Relaxed point defects in PtSbP (P213)

Each is one defect in a periodic cell, named by the atoms that it adds and removes. Nearby atoms may have rearranged, and its site needn't be the most stable one. Unless it was free, the lattice is the bulk crystal's, which may come from another functional.

One Pt vacancy (P16Pt15Sb16, charge -2, atomic moments summing to 1.3 μB), relaxed in r2SCAN:
47
Lattice="6.1185 -6.1185 -6.1185 6.1185 6.1185 -6.1185 6.1185 -6.1185 6.1185" pbc="T T T"
Sb 12.921 -0.703 -10.085
P 11.527 0.704 -8.473
Sb 9.899 -2.328 -8.44
P 12.962 -2.327 -6.866
P 6.966 3.796 -6.879
Sb 14.613 -5.424 -6.806
Sb 8.449 0.718 -6.823
Pt 12.141 -0.123 -6.237
Pt 9.061 -2.967 -6.005
Sb 11.509 -3.785 -5.413
P 9.914 -0.731 -5.383
Sb 5.429 2.387 -5.425
P 16.042 -6.861 -5.293
Sb 12.952 -6.819 -3.796
P 8.451 -3.784 -3.787
P 14.573 -3.78 -3.79
Sb 6.824 -0.744 -3.785
P 8.456 2.332 -3.786
Pt 9.273 -5.993 -3.179
Pt 9.276 0.128 -3.171
Pt 15.358 -5.991 -3.138
Pt 12.355 -9.254 -2.982
Pt 6.227 -3.192 -2.97
Pt 12.356 -3.174 -2.956
Pt 6.229 2.958 -2.961
Sb 3.796 -2.335 -2.352
Sb 9.888 -8.432 -2.342
P 11.512 -5.376 -2.333
Sb 9.904 -2.318 -2.324
P 5.372 0.727 -2.336
P 12.932 -8.493 -0.706
Sb 8.462 -5.411 -0.737
P 6.852 -2.324 -0.739
Sb 2.173 0.67 -0.731
Pt 12.132 -6.236 -0.104
Pt 6.011 -0.106 -0.122
Pt 9.091 -9.077 0.108
Pt 2.995 -2.979 0.114
Pt 9.065 -2.951 0.123
Sb 11.521 -10.138 0.665
P 9.91 -6.869 0.719
Sb 5.428 -3.796 0.712
P 3.773 -0.716 0.702
P 8.46 -3.779 2.336
Sb 6.808 -6.807 2.37
Pt 9.279 -5.997 2.948
P 5.384 -5.275 3.805

One Pt vacancy (P16Pt15Sb16, charge -4), relaxed in r2SCAN:
47
Lattice="6.1185 -6.1185 -6.1185 6.1185 6.1185 -6.1185 6.1185 -6.1185 6.1185" pbc="T T T"
Sb 12.917 -0.753 -10.117
Pt 12.342 -3.17 -9.064
P 11.545 0.686 -8.489
Sb 9.901 -2.327 -8.439
P 12.96 -2.322 -6.864
P 6.955 3.842 -6.875
Sb 8.453 0.725 -6.818
Pt 12.146 -0.115 -6.231
Pt 9.089 -2.963 -6.005
Sb 11.517 -3.792 -5.419
P 9.912 -0.722 -5.39
Sb 5.448 2.393 -5.434
P 16.066 -6.861 -5.28
Sb 12.952 -6.823 -3.803
P 8.453 -3.796 -3.793
P 14.582 -3.776 -3.783
Sb 6.814 -0.752 -3.786
P 8.458 2.332 -3.779
Sb 12.914 -0.683 -3.734
Pt 9.264 -5.996 -3.168
Pt 9.266 0.129 -3.188
Pt 15.353 -5.993 -3.135
Pt 6.217 -3.185 -2.977
Pt 12.355 -3.186 -2.964
Sb 9.893 -8.429 -2.34
P 11.515 -5.378 -2.337
Sb 3.79 -2.326 -2.342
Sb 9.898 -2.32 -2.33
P 5.374 0.718 -2.326
P 12.925 -8.509 -0.691
Sb 8.464 -5.412 -0.732
P 6.855 -2.323 -0.736
Sb 2.134 0.726 -0.738
Sb 8.513 0.69 -0.69
Pt 12.133 -6.235 -0.11
Pt 6.021 -0.109 -0.127
Pt 9.101 -9.07 0.108
Pt 2.992 -2.988 0.117
Pt 9.076 -2.955 0.122
Sb 11.505 -10.171 0.677
P 9.915 -6.869 0.719
Sb 5.429 -3.79 0.714
P 3.749 -0.687 0.688
P 8.469 -3.783 2.337
Pt 9.281 -5.992 2.954
Pt 6.238 -3.135 3.127
P 5.363 -5.282 3.818

One Pt vacancy (P16Pt15Sb16, charge +1, atomic moments summing to 0.6 μB), loosely relaxed in r2SCAN:
47
Lattice="6.1185 -6.1185 -6.1185 6.1185 6.1185 -6.1185 6.1185 -6.1185 6.1185" pbc="T T T"
Pt 9.26 0.134 -9.252
Sb 9.903 -2.34 -8.433
P 11.503 0.716 -8.439
P 12.96 -2.324 -6.871
P 6.996 3.688 -6.893
Sb 14.569 -5.39 -6.836
Sb 8.446 0.704 -6.826
Pt 12.138 -0.123 -6.231
Pt 9.04 -2.959 -6.001
Pt 15.186 -2.952 -6.014
Sb 11.501 -3.775 -5.405
P 9.93 -0.727 -5.372
Sb 5.417 2.362 -5.408
P 15.929 -6.848 -5.283
Sb 6.789 -6.79 -3.927
Sb 12.948 -6.816 -3.791
P 8.453 -3.771 -3.794
P 14.565 -3.767 -3.797
Sb 6.838 -0.739 -3.792
P 8.454 2.344 -3.796
Pt 9.273 -5.993 -3.199
Pt 9.29 0.14 -3.167
Pt 12.362 -9.255 -2.968
Pt 6.246 -3.211 -2.971
Pt 6.232 2.96 -2.969
Pt 12.361 -3.169 -2.944
Sb 3.817 -2.343 -2.357
Sb 9.894 -8.433 -2.341
P 11.496 -5.382 -2.333
Sb 9.918 -2.311 -2.329
P 5.368 0.725 -2.342
P 12.944 -8.49 -0.722
Sb 8.46 -5.411 -0.744
P 6.867 -2.331 -0.748
Sb 2.207 0.623 -0.744
Pt 12.126 -6.251 -0.104
Pt 6.002 -0.113 -0.12
Pt 3.005 -2.969 0.106
Pt 9.081 -2.944 0.117
Sb 11.501 -10.09 0.656
P 9.912 -6.865 0.724
Sb 5.437 -3.793 0.719
P 3.804 -0.738 0.716
P 8.456 -3.774 2.332
Sb 6.826 -6.806 2.368
Pt 9.289 -6 2.947
P 5.393 -5.262 3.806

One Pt vacancy (P16Pt15Sb16, charge -1, atomic moments summing to 0.7 μB), relaxed in r2SCAN:
47
Lattice="6.1185 -6.1185 -6.1185 6.1185 6.1185 -6.1185 6.1185 -6.1185 6.1185" pbc="T T T"
P 11.523 0.706 -8.465
Sb 9.897 -2.33 -8.439
P 12.961 -2.33 -6.873
P 6.981 3.784 -6.9
Sb 14.598 -5.421 -6.812
Sb 8.446 0.714 -6.822
Pt 12.142 -0.131 -6.237
Pt 9.039 -2.974 -6.008
Sb 11.504 -3.781 -5.411
P 9.916 -0.737 -5.378
Sb 5.428 2.396 -5.425
P 16.038 -6.842 -5.295
Sb 6.815 -6.794 -3.961
Sb 12.952 -6.816 -3.793
P 8.451 -3.777 -3.789
P 14.573 -3.78 -3.794
Sb 6.828 -0.739 -3.784
P 8.446 2.338 -3.788
Pt 9.281 -5.99 -3.176
Pt 9.275 0.133 -3.168
Pt 15.361 -5.988 -3.135
Pt 12.354 -9.254 -2.978
Pt 6.237 -3.199 -2.968
Pt 12.365 -3.168 -2.954
Pt 6.228 2.961 -2.965
Sb 3.809 -2.345 -2.351
Sb 9.885 -8.434 -2.339
P 11.514 -5.372 -2.328
Sb 9.912 -2.313 -2.327
P 5.365 0.729 -2.335
P 12.933 -8.493 -0.715
Sb 8.465 -5.409 -0.735
P 6.853 -2.327 -0.743
Sb 2.168 0.611 -0.724
Pt 12.131 -6.237 -0.098
Pt 6.003 -0.111 -0.118
Pt 9.082 -9.082 0.109
Pt 2.994 -2.972 0.115
Pt 9.072 -2.942 0.121
Sb 11.517 -10.133 0.657
P 9.908 -6.871 0.726
Sb 5.426 -3.8 0.709
P 3.787 -0.732 0.722
P 8.455 -3.77 2.332
Sb 6.812 -6.806 2.357
Pt 9.274 -5.999 2.953
P 5.389 -5.268 3.794

One Pt vacancy (P16Pt15Sb16, charge -3, atomic moments summing to 0.7 μB), relaxed in r2SCAN:
47
Lattice="6.1185 -6.1185 -6.1185 6.1185 6.1185 -6.1185 6.1185 -6.1185 6.1185" pbc="T T T"
Sb 12.924 -0.735 -10.105
Pt 12.341 -3.168 -9.064
P 11.543 0.688 -8.482
Sb 9.897 -2.326 -8.44
P 12.961 -2.324 -6.865
P 6.964 3.833 -6.882
Sb 8.45 0.724 -6.818
Pt 12.148 -0.122 -6.23
Pt 9.069 -2.972 -6.005
Sb 11.519 -3.787 -5.414
P 9.913 -0.729 -5.387
Sb 5.442 2.399 -5.428
P 16.056 -6.845 -5.284
Sb 12.95 -6.824 -3.795
P 8.45 -3.792 -3.788
P 14.58 -3.778 -3.787
Sb 6.817 -0.748 -3.789
P 8.448 2.338 -3.783
Pt 9.27 -5.996 -3.168
Pt 9.262 0.134 -3.189
Pt 15.355 -5.991 -3.134
Pt 6.22 -3.189 -2.98
Pt 12.363 -3.172 -2.955
Sb 9.891 -8.433 -2.341
P 11.515 -5.372 -2.334
Sb 3.798 -2.334 -2.346
Sb 9.901 -2.313 -2.335
P 5.371 0.718 -2.327
P 12.929 -8.506 -0.701
Sb 8.466 -5.41 -0.732
P 6.85 -2.324 -0.741
Sb 2.15 0.678 -0.73
Sb 8.5 0.695 -0.697
Pt 12.132 -6.234 -0.111
Pt 6.013 -0.112 -0.12
Pt 9.097 -9.077 0.109
Pt 2.996 -2.979 0.115
Pt 9.08 -2.948 0.118
Sb 11.512 -10.163 0.66
P 9.913 -6.868 0.724
Sb 5.43 -3.793 0.714
P 3.762 -0.706 0.705
P 8.468 -3.776 2.334
Sb 6.799 -6.801 2.374
Pt 9.277 -5.996 2.954
Pt 6.239 -3.141 3.136
P 5.362 -5.283 3.809

One Sb vacancy (P16Pt16Sb15, charge +1), loosely relaxed in r2SCAN:
47
Lattice="6.1185 -6.1185 -6.1185 6.1185 6.1185 -6.1185 6.1185 -6.1185 6.1185" pbc="T T T"
P 11.508 0.725 -8.467
Sb 9.896 -2.327 -8.446
P 12.959 -2.344 -6.861
Sb 8.437 -5.384 -6.824
P 6.853 -2.353 -6.842
Sb 8.439 0.701 -6.843
Pt 12.123 -0.139 -6.253
Pt 9.042 3.159 -5.998
Pt 9.075 -2.942 -5.941
P 9.89 -6.843 -5.383
Sb 5.416 -3.805 -5.385
Sb 11.514 -3.803 -5.393
P 9.915 -0.725 -5.38
Sb 6.858 -6.822 -3.809
Sb 12.939 -6.85 -3.806
P 14.599 -3.768 -3.821
Sb 12.947 -0.76 -3.795
Sb 6.862 -0.721 -3.802
P 8.389 2.375 -3.795
P 8.681 -3.655 -3.575
Pt 9.289 -5.999 -3.162
Pt 15.373 -6.002 -3.194
Pt 9.269 0.224 -3.244
Pt 12.385 -3.222 -2.967
Pt 6.213 2.936 -2.964
Pt 6.289 -3.182 -2.936
P 11.479 0.681 -2.359
Sb 9.919 -8.463 -2.33
P 11.492 -5.401 -2.337
Sb 3.787 -2.341 -2.33
P 5.371 0.716 -2.34
P 12.893 -2.348 -0.76
Sb 8.457 0.725 -0.773
Sb 8.438 -5.4 -0.728
P 6.846 -2.328 -0.743
Pt 12.118 -6.254 -0.119
Pt 5.998 -0.12 -0.145
Pt 12.113 -0.13 -0.136
Pt 9.071 -9.072 0.112
Pt 9.027 -2.963 0.161
P 9.901 -6.855 0.717
Sb 5.392 -3.8 0.694
Sb 11.483 -3.802 0.714
P 9.886 -0.75 0.662
P 8.46 -3.808 2.358
Pt 9.278 -6.005 2.936
Pt 6.233 -3.197 3.139

One Sb vacancy (P16Pt16Sb15, charge +3), loosely relaxed in r2SCAN:
47
Lattice="6.1185 -6.1185 -6.1185 6.1185 6.1185 -6.1185 6.1185 -6.1185 6.1185" pbc="T T T"
Sb 9.908 -2.316 -8.41
P 11.501 0.728 -8.442
P 12.967 -2.334 -6.856
P 6.847 -2.343 -6.848
Sb 8.432 0.702 -6.835
Pt 12.128 -0.142 -6.248
Pt 9.051 3.162 -5.99
Pt 9.057 -2.966 -5.917
P 9.908 -6.831 -5.385
Sb 11.541 -3.812 -5.386
P 9.924 -0.715 -5.368
P 8.36 -3.876 -3.867
Sb 12.96 -6.865 -3.819
Sb 6.837 -6.822 -3.814
P 14.626 -3.786 -3.834
Sb 12.963 -0.765 -3.792
Sb 6.87 -0.697 -3.803
P 8.4 2.403 -3.797
Pt 15.389 -5.981 -3.186
Pt 9.317 -5.894 -3.155
Pt 9.28 0.245 -3.243
Pt 6.309 -3.2 -2.959
Pt 12.459 -3.246 -2.956
Pt 6.23 2.943 -2.944
P 11.481 0.685 -2.361
Sb 9.924 -8.424 -2.331
P 11.54 -5.405 -2.312
Sb 3.809 -2.329 -2.323
P 5.373 0.725 -2.339
P 12.902 -2.357 -0.757
Sb 8.461 0.732 -0.777
Sb 8.438 -5.381 -0.698
P 6.849 -2.326 -0.733
Sb 2.312 0.703 -0.732
Pt 12.106 -6.249 -0.11
Pt 6.003 -0.122 -0.149
Pt 12.106 -0.132 -0.14
Pt 9.063 -9.063 0.109
Pt 9.014 -2.956 0.228
Sb 11.5 -9.928 0.697
P 9.905 -6.851 0.725
Sb 5.397 -3.809 0.704
Sb 11.483 -3.793 0.743
P 9.883 -0.741 0.675
P 8.458 -3.818 2.391
Pt 9.29 -5.992 2.933
Pt 6.241 -3.202 3.155

One Sb vacancy (P16Pt16Sb15, charge +2, atomic moments summing to 0.6 μB), relaxed in r2SCAN:
47
Lattice="6.1185 -6.1185 -6.1185 6.1185 6.1185 -6.1185 6.1185 -6.1185 6.1185" pbc="T T T"
Sb 9.899 -2.332 -8.413
P 11.507 0.723 -8.442
P 6.842 -2.345 -6.842
P 12.966 -2.344 -6.849
Sb 8.437 0.707 -6.844
Pt 12.134 -0.14 -6.246
Pt 9.061 3.166 -5.998
Pt 9.053 -2.966 -5.92
P 9.915 -6.834 -5.387
Sb 11.53 -3.803 -5.37
P 9.921 -0.709 -5.371
P 8.36 -3.885 -3.869
Sb 12.958 -6.851 -3.805
Sb 6.833 -6.831 -3.815
P 14.611 -3.789 -3.824
Sb 12.951 -0.774 -3.791
Sb 6.867 -0.697 -3.804
P 8.403 2.401 -3.802
Pt 15.402 -5.991 -3.187
Pt 9.304 -5.912 -3.158
Pt 9.279 0.235 -3.235
Pt 6.309 -3.2 -2.955
Pt 12.424 -3.236 -2.951
Pt 6.226 2.938 -2.95
P 11.481 0.683 -2.358
Sb 9.919 -8.423 -2.33
P 11.522 -5.38 -2.312
Sb 3.816 -2.343 -2.332
P 5.368 0.722 -2.342
P 12.918 -2.353 -0.758
Sb 8.464 0.737 -0.766
Sb 8.446 -5.372 -0.7
P 6.869 -2.325 -0.719
Sb 2.315 0.702 -0.731
Pt 12.114 -6.247 -0.112
Pt 6.007 -0.116 -0.142
Pt 12.11 -0.134 -0.137
Pt 9.075 -9.058 0.109
Pt 9.032 -2.95 0.198
Sb 11.504 -9.927 0.701
P 9.908 -6.843 0.726
Sb 5.403 -3.804 0.708
Sb 11.489 -3.791 0.719
P 9.885 -0.745 0.674
P 8.449 -3.81 2.375
Pt 9.285 -6.002 2.94
Pt 6.231 -3.196 3.158

One interstitial Pt atom (P16Pt17Sb16, charge +2), loosely relaxed in r2SCAN:
49
Lattice="6.1185 -6.1185 -6.1185 6.1185 6.1185 -6.1185 6.1185 -6.1185 6.1185" pbc="T T T"
Sb 12.947 -0.726 -9.863
Pt 12.366 -3.178 -9.036
Sb 9.922 -2.353 -8.412
P 11.481 0.713 -8.426
Sb 8.142 1.326 -7.307
P 6.964 -2.776 -6.922
Sb 14.563 -5.379 -6.845
P 13.008 -2.335 -6.834
P 6.819 3.85 -6.772
Pt 8.065 -0.904 -6.313
Pt 12.109 -0.143 -6.205
Pt 9.208 -3.174 -5.934
P 9.947 -6.841 -5.325
Sb 5.362 -3.838 -5.333
Sb 11.628 -3.834 -5.336
P 10.035 -0.797 -5.263
Sb 12.953 -6.893 -3.756
P 14.622 -3.732 -3.836
Sb 6.801 -0.719 -3.804
P 8.464 2.322 -3.783
P 8.46 -3.839 -3.744
Sb 12.963 -0.742 -3.746
Pt 15.412 -5.996 -3.226
Pt 9.267 -6.009 -3.15
Pt 3.145 0.133 -3.136
Pt 9.297 0.099 -3.146
Pt 6.227 -3.18 -2.944
Pt 12.395 -3.21 -2.876
Sb 9.927 -8.462 -2.337
P 11.442 -5.405 -2.313
Sb 9.895 -2.352 -2.313
Sb 3.828 -2.272 -2.326
P 5.384 0.73 -2.287
P 11.491 0.681 -2.304
Sb 8.393 -5.358 -0.726
P 6.824 -2.338 -0.723
Sb 2.338 0.621 -0.692
Pt 6.029 -0.132 -0.078
Pt 12.096 -0.127 -0.078
Pt 11.818 -6.036 -0.036
Pt 9.106 -9.022 0.105
Pt 9.021 -2.915 0.121
Pt 2.976 -2.839 0.159
Sb 5.362 -3.801 0.719
P 9.874 -0.731 0.725
P 9.795 -6.765 0.787
Sb 11.416 -3.65 0.814
P 8.451 -3.789 2.334
Pt 6.236 -3.263 3.148

One interstitial Pt atom (P16Pt17Sb16, charge +4), relaxed in r2SCAN:
49
Lattice="6.1185 -6.1185 -6.1185 6.1185 6.1185 -6.1185 6.1185 -6.1185 6.1185" pbc="T T T"
Sb 12.992 -0.784 -9.93
Sb 9.947 -2.264 -8.559
P 6.973 -2.277 -6.953
P 12.944 -2.304 -6.906
Sb 8.479 0.728 -6.892
P 6.861 3.702 -6.857
Pt 12.167 -0.111 -6.248
Pt 15.069 -2.891 -6.059
Pt 9.22 -2.736 -6.105
Pt 7.058 -3.995 -5.373
Sb 11.521 -3.745 -5.392
P 10.023 -0.642 -5.431
Sb 12.979 -6.821 -3.817
P 14.457 -3.679 -3.75
Sb 6.864 -0.736 -3.799
P 8.458 2.341 -3.822
P 8.558 -3.805 -3.644
Pt 15.463 -5.912 -3.269
Pt 9.329 -6.011 -3.181
Pt 9.307 0.135 -3.227
Pt 6.244 2.927 -2.972
Pt 12.386 -9.281 -2.935
Pt 6.271 -3.15 -2.858
Pt 12.322 -3.165 -2.929
P 5.401 0.725 -2.359
Sb 9.92 -8.466 -2.344
P 5.475 -5.409 -2.293
P 11.524 -5.395 -2.334
Sb 3.791 -2.292 -2.32
Sb 9.954 -2.251 -2.295
Sb 2.338 0.545 -0.815
Sb 8.389 0.739 -0.821
Sb 8.486 -5.394 -0.743
P 6.869 -2.325 -0.711
Pt 12.126 -0.268 -0.193
Pt 12.15 -6.296 -0.133
Pt 5.994 -0.115 -0.142
Pt 9.076 -2.955 0.103
Pt 2.965 -2.938 0.104
P 9.87 -0.761 0.605
P 9.932 -6.855 0.694
Sb 5.417 -3.775 0.741
Sb 11.505 -3.843 0.729
P 3.846 -0.743 0.738
Sb 10.764 -10.373 1.19
Sb 6.855 -6.835 2.306
P 8.454 -3.777 2.32
Pt 9.311 -5.994 2.894
P 5.405 -5.399 3.756

One interstitial Pt atom (P16Pt17Sb16, charge +3, atomic moments summing to 0.7 μB), relaxed in r2SCAN:
49
Lattice="6.1185 -6.1185 -6.1185 6.1185 6.1185 -6.1185 6.1185 -6.1185 6.1185" pbc="T T T"
Sb 12.998 -0.765 -9.943
Sb 9.949 -2.284 -8.57
P 6.978 -2.286 -6.94
P 12.938 -2.303 -6.907
Sb 8.483 0.729 -6.88
P 6.862 3.721 -6.859
Pt 12.154 -0.115 -6.24
Pt 15.066 -2.893 -6.055
Pt 9.239 -2.79 -6.136
Pt 7.036 -3.997 -5.357
Sb 11.527 -3.762 -5.402
P 9.994 -0.672 -5.425
Sb 12.981 -6.82 -3.816
Sb 6.859 -0.747 -3.797
P 8.467 2.338 -3.818
P 14.454 -3.686 -3.744
P 8.543 -3.811 -3.648
Pt 15.465 -5.92 -3.265
Pt 9.334 -6.012 -3.174
Pt 9.304 0.13 -3.223
Pt 6.25 2.935 -2.984
Pt 12.381 -9.275 -2.943
Pt 12.319 -3.168 -2.928
Pt 6.246 -3.152 -2.835
P 5.409 0.728 -2.361
Sb 9.919 -8.464 -2.339
P 5.471 -5.415 -2.288
P 11.526 -5.397 -2.331
Sb 3.782 -2.287 -2.316
Sb 9.947 -2.258 -2.303
Sb 2.387 0.636 -0.812
Sb 8.397 0.738 -0.817
Sb 8.482 -5.393 -0.742
P 6.869 -2.322 -0.703
Pt 12.131 -0.259 -0.204
Pt 12.152 -6.295 -0.136
Pt 6.007 -0.115 -0.135
Pt 9.08 -2.954 0.099
Pt 2.962 -2.931 0.106
P 9.884 -0.76 0.602
P 9.926 -6.862 0.688
Sb 5.412 -3.774 0.738
Sb 11.516 -3.844 0.718
P 3.836 -0.73 0.73
Sb 10.761 -10.362 1.207
Sb 6.853 -6.836 2.313
P 8.452 -3.781 2.305
Pt 9.311 -5.995 2.883
P 5.406 -5.392 3.755

One interstitial Sb atom (P16Pt16Sb17, charge +1), loosely relaxed in r2SCAN:
49
Lattice="6.1185 -6.1185 -6.1185 6.1185 6.1185 -6.1185 6.1185 -6.1185 6.1185" pbc="T T T"
Sb 12.689 -0.801 -9.985
Sb 9.835 -2.329 -8.572
P 11.391 0.754 -8.465
P 12.896 -2.321 -6.896
Sb 8.49 0.717 -6.853
Pt 12.05 -0.113 -6.284
Pt 9.043 -2.903 -6.189
Pt 15.113 -2.927 -6.092
Pt 8.974 3.161 -6.04
Sb 11.431 -3.844 -5.446
P 9.876 -0.77 -5.426
Sb 8.156 -3.778 -3.963
Sb 12.996 -6.957 -3.922
P 14.569 -3.771 -3.917
P 8.364 2.316 -3.816
Sb 6.74 -0.713 -3.747
Pt 8.961 -6.203 -3.307
Pt 15.372 -6.004 -3.243
Pt 9.227 0.118 -3.222
P 10.556 -4.632 -3.102
Pt 12.503 -3.05 -2.977
Pt 6.118 2.918 -2.977
Pt 5.964 -3.136 -2.909
Sb 9.828 -8.467 -2.387
Sb 3.611 -2.281 -2.359
P 11.434 0.744 -2.379
Sb 9.847 -2.298 -2.26
P 5.281 0.731 -2.342
P 12.227 -5.352 -2.194
P 12.896 -8.462 -0.768
Sb 8.366 -5.436 -0.799
P 6.715 -2.342 -0.752
Sb 2.262 0.726 -0.805
Sb 8.363 0.736 -0.785
P 12.881 -2.288 -0.719
Pt 5.928 -0.146 -0.158
Pt 12.021 -0.1 -0.182
Pt 12.142 -6.272 -0.074
Pt 8.976 -2.973 0.082
Sb 11.393 -9.896 0.682
P 9.843 -6.849 0.651
Sb 5.304 -3.803 0.701
Sb 11.433 -3.827 0.701
P 3.665 -0.799 0.651
P 9.826 -0.737 0.653
Sb 6.775 -6.766 2.256
P 8.368 -3.801 2.271
Pt 9.195 -5.986 2.873
Pt 6.144 -3.184 3.142

One interstitial Sb atom (P16Pt16Sb17, charge +3), loosely relaxed in r2SCAN:
49
Lattice="6.1185 -6.1185 -6.1185 6.1185 6.1185 -6.1185 6.1185 -6.1185 6.1185" pbc="T T T"
Sb 12.717 -0.766 -9.972
Sb 9.824 -2.328 -8.577
P 11.388 0.755 -8.454
P 12.938 -2.284 -6.911
Sb 8.477 0.713 -6.858
Pt 12.057 -0.121 -6.284
Pt 9.02 -2.904 -6.19
Pt 15.115 -2.937 -6.067
Pt 8.974 3.146 -6.041
Sb 11.417 -3.836 -5.608
P 9.862 -0.765 -5.431
Sb 12.954 -6.923 -3.891
Sb 8.186 -3.779 -3.938
P 14.551 -3.775 -3.897
Sb 12.891 -0.666 -3.859
P 8.37 2.309 -3.812
Sb 6.746 -0.725 -3.735
Pt 9.027 -6.22 -3.336
P 10.597 -4.584 -3.3
Pt 15.345 -6.002 -3.243
Pt 9.214 0.119 -3.223
Pt 6.14 2.932 -2.969
Pt 5.986 -3.144 -2.88
Pt 12.457 -3.071 -2.926
Sb 9.835 -8.486 -2.372
Sb 3.613 -2.29 -2.363
P 5.278 0.743 -2.358
P 11.435 0.749 -2.384
Sb 9.922 -2.217 -2.22
P 12.141 -5.344 -2.12
P 12.885 -8.465 -0.76
Sb 8.393 -5.452 -0.81
Sb 2.237 0.733 -0.824
Sb 8.363 0.734 -0.782
P 6.73 -2.348 -0.732
P 12.886 -2.304 -0.682
Pt 5.922 -0.158 -0.169
Pt 12.023 -0.111 -0.179
Pt 12.109 -6.285 -0.041
Pt 8.993 -2.985 0.083
P 3.641 -0.811 0.606
Sb 11.4 -9.907 0.693
P 9.834 -6.865 0.679
Sb 5.305 -3.811 0.705
Sb 11.434 -3.829 0.728
P 9.809 -0.737 0.655
P 8.363 -3.811 2.266
Pt 9.2 -5.985 2.878
Pt 6.151 -3.177 3.138

One interstitial Sb atom (P16Pt16Sb17, charge +5), loosely relaxed in r2SCAN:
49
Lattice="6.1185 -6.1185 -6.1185 6.1185 6.1185 -6.1185 6.1185 -6.1185 6.1185" pbc="T T T"
Sb 9.877 -2.298 -8.53
Sb 8.452 0.818 -6.977
P 13.015 -2.278 -6.926
Sb 14.672 -5.309 -6.701
Pt 12.173 -0.101 -6.311
Pt 9.094 -2.959 -6.077
P 9.989 -0.635 -5.48
Sb 11.54 -3.706 -5.435
Sb 7.478 -1.367 -4.852
Sb 6.858 -6.846 -3.856
Sb 12.968 -0.738 -3.853
Sb 12.974 -6.856 -3.775
P 8.495 -3.856 -3.759
P 14.58 -3.767 -3.838
P 8.43 2.331 -3.831
Pt 9.301 -6.019 -3.217
Pt 15.428 -5.985 -3.236
Pt 9.284 0.121 -3.156
Pt 6.227 -3.234 -2.998
Pt 12.367 -3.171 -3.004
Pt 6.227 2.984 -2.998
Sb 9.886 -8.455 -2.399
P 5.405 -5.394 -2.398
P 11.503 -5.337 -2.424
Sb 3.764 -2.318 -2.388
Sb 6.804 -0.653 -2.396
P 11.51 0.7 -2.392
Sb 9.968 -2.34 -2.342
P 5.116 1.016 -2.267
P 12.885 -8.577 -0.966
Sb 8.489 -5.403 -0.771
P 12.98 -2.319 -0.792
Sb 2.33 0.706 -0.768
P 6.934 -2.454 -0.633
Pt 12.09 -6.171 -0.299
Pt 12.131 -0.129 -0.166
Pt 5.967 -0.046 0.005
Pt 9.106 -8.996 0.074
Pt 9.108 -2.963 0.096
Pt 2.946 -2.917 0.064
Sb 11.487 -9.952 0.659
P 9.935 -6.818 0.688
Sb 5.308 -3.839 0.687
Sb 11.538 -3.783 0.672
P 9.97 -0.774 0.708
P 3.78 -0.729 0.728
P 8.434 -3.8 2.267
Pt 9.253 -5.988 2.887
Pt 6.202 -3.231 3.049

One interstitial Sb atom (P16Pt16Sb17, charge -1), loosely relaxed in r2SCAN:
49
Lattice="6.1185 -6.1185 -6.1185 6.1185 6.1185 -6.1185 6.1185 -6.1185 6.1185" pbc="T T T"
Sb 12.682 -0.803 -9.986
Sb 9.83 -2.317 -8.56
P 11.389 0.742 -8.479
P 12.875 -2.354 -6.89
Sb 8.5 0.725 -6.848
Pt 12.054 -0.124 -6.285
Pt 9.034 -2.902 -6.183
Pt 15.114 -2.931 -6.098
Pt 8.969 3.174 -6.037
Sb 11.426 -3.845 -5.355
P 9.87 -0.779 -5.422
Sb 13 -6.98 -3.929
Sb 8.184 -3.762 -3.936
P 14.595 -3.753 -3.908
P 8.339 2.304 -3.84
Sb 6.74 -0.718 -3.743
Pt 8.946 -6.233 -3.314
Pt 15.361 -6.003 -3.255
Pt 9.205 0.119 -3.223
P 10.501 -4.697 -2.961
Pt 12.566 -3.02 -2.994
Pt 6.111 2.918 -2.987
Pt 5.959 -3.141 -2.928
Sb 9.797 -8.484 -2.404
Sb 3.629 -2.254 -2.352
P 11.411 0.739 -2.394
P 5.282 0.739 -2.342
P 12.268 -5.348 -2.216
Sb 9.947 -2.282 -2.246
P 12.891 -8.468 -0.783
Sb 8.364 -5.427 -0.81
P 6.724 -2.331 -0.784
Sb 2.257 0.736 -0.797
Sb 8.357 0.729 -0.784
P 12.891 -2.283 -0.732
Pt 12.016 -0.101 -0.193
Pt 12.164 -6.28 -0.082
Pt 5.915 -0.135 -0.144
Pt 8.968 -2.961 0.071
P 9.842 -6.841 0.641
Sb 11.402 -9.902 0.67
Sb 5.305 -3.802 0.677
Sb 11.431 -3.836 0.691
P 3.656 -0.796 0.655
P 9.816 -0.742 0.658
Sb 6.789 -6.748 2.25
P 8.353 -3.777 2.263
Pt 9.194 -5.966 2.872
Pt 6.118 -3.195 3.131

One interstitial Sb atom (P16Pt16Sb17, charge +2, atomic moments summing to 0.7 μB), loosely relaxed in r2SCAN:
49
Lattice="6.1185 -6.1185 -6.1185 6.1185 6.1185 -6.1185 6.1185 -6.1185 6.1185" pbc="T T T"
Sb 12.698 -0.787 -9.982
Sb 9.831 -2.331 -8.57
P 11.389 0.753 -8.461
P 12.91 -2.307 -6.906
Sb 8.488 0.717 -6.854
Pt 12.054 -0.116 -6.284
Pt 9.035 -2.905 -6.182
Pt 15.109 -2.932 -6.078
Pt 8.973 3.156 -6.043
Sb 11.431 -3.835 -5.498
P 9.87 -0.766 -5.427
Sb 8.167 -3.779 -3.953
Sb 12.974 -6.943 -3.909
P 14.564 -3.771 -3.905
P 8.367 2.313 -3.815
Sb 6.744 -0.719 -3.738
Pt 8.99 -6.215 -3.337
Pt 15.359 -6.005 -3.246
Pt 9.221 0.119 -3.221
P 10.563 -4.618 -3.136
Pt 12.471 -3.062 -2.966
Pt 6.127 2.923 -2.977
Pt 5.974 -3.141 -2.897
Sb 9.831 -8.476 -2.38
Sb 3.614 -2.283 -2.362
P 11.433 0.748 -2.383
P 5.28 0.737 -2.348
P 12.207 -5.352 -2.153
Sb 9.875 -2.262 -2.245
P 12.896 -8.466 -0.765
Sb 8.379 -5.441 -0.811
Sb 2.25 0.733 -0.821
Sb 8.361 0.738 -0.783
P 6.724 -2.342 -0.743
P 12.883 -2.296 -0.71
Pt 5.922 -0.148 -0.159
Pt 12.022 -0.105 -0.185
Pt 12.133 -6.284 -0.055
Pt 8.985 -2.977 0.085
P 3.653 -0.801 0.621
Sb 11.395 -9.9 0.683
P 9.839 -6.854 0.657
Sb 5.305 -3.803 0.7
Sb 11.436 -3.83 0.708
P 9.818 -0.735 0.65
Sb 6.774 -6.773 2.258
P 8.367 -3.806 2.269
Pt 9.199 -5.986 2.871
Pt 6.148 -3.18 3.139
